Relaxed point defects in W5S12Li2 (P2)

Each is one defect in a periodic cell, named by the atoms that it adds and removes. Nearby atoms may have rearranged, and its site needn't be the most stable one. Unless it was free, the lattice is the bulk crystal's, which may come from another functional.

One W vacancy (Li8S48W19), relaxed in r2SCAN+rVV10:
75
Lattice="-12.5588 0 -0.1942 31.3969 11.1271 0.4855 18.7504 0 -11.6397" pbc="T T T"
W 14.029 2.742 -11.667
W 17.167 2.742 -11.625
W 20.313 2.735 -11.577
W 23.45 2.741 -11.516
W 21.882 5.524 -11.534
W 25.018 5.523 -11.491
W 28.158 5.524 -11.453
W 31.297 5.523 -11.406
W 29.732 8.303 -11.431
W 32.871 8.303 -11.373
W 36.007 8.301 -11.321
W 39.145 8.301 -11.278
W 37.579 11.082 -11.309
W 40.718 11.083 -11.256
W 43.857 11.086 -11.205
W 46.995 11.091 -11.157
S 9.297 1.803 -10.179
S 12.437 1.806 -10.128
S 15.577 1.813 -10.081
S 17.145 4.591 -10.061
S 18.712 1.806 -10.045
S 20.277 4.577 -10.014
S 23.426 4.589 -9.952
S 26.567 4.587 -9.912
S 24.993 7.372 -9.932
S 28.14 7.372 -9.892
S 31.275 7.366 -9.845
S 34.413 7.373 -9.779
S 32.843 10.151 -9.813
S 35.981 10.159 -9.771
S 39.124 10.148 -9.717
S 42.263 10.15 -9.673
Li 5.782 0.308 -7.411
Li 19.378 3.528 -7.204
S 1.262 0.632 -7.076
S 7.95 1.259 -7.023
S 11.233 3.183 -6.888
S 26.33 6.512 -6.841
S 30.159 8.393 -6.767
S 17.215 2.553 -6.748
S 20.213 5.834 -6.736
S 36.318 9.126 -6.467
W 12.511 1.898 -5.658
Li 12.583 4.866 -5.717
Li 21.962 7.478 -5.687
Li 2.924 1.788 -5.627
W 18.798 7.116 -5.618
Li 9.517 1.988 -5.495
Li 28.236 7.43 -5.473
W 25.124 7.81 -5.522
Li 31.306 10.057 -5.44
S 6.971 1.074 -5.181
S 5.713 2.754 -5.153
S -1.334 0.611 -4.618
S 13.775 3.166 -4.384
S 17.389 5.979 -4.425
S 20.033 8.437 -4.354
S 23.839 6.506 -4.288
S 26.526 8.916 -4.294
S -3.131 1.81 -1.568
S 0.014 1.804 -1.518
S 3.158 1.805 -1.471
S 6.291 1.808 -1.418
S 4.722 4.587 -1.431
S 7.857 4.591 -1.398
S 11.002 4.589 -1.353
S 14.15 4.593 -1.291
S 12.581 7.373 -1.325
S 15.712 7.368 -1.269
S 18.846 7.367 -1.22
S 21.988 7.372 -1.18
S 20.422 10.149 -1.202
S 23.564 10.153 -1.158
S 29.838 10.144 -1.05
S 26.702 10.154 -1.096
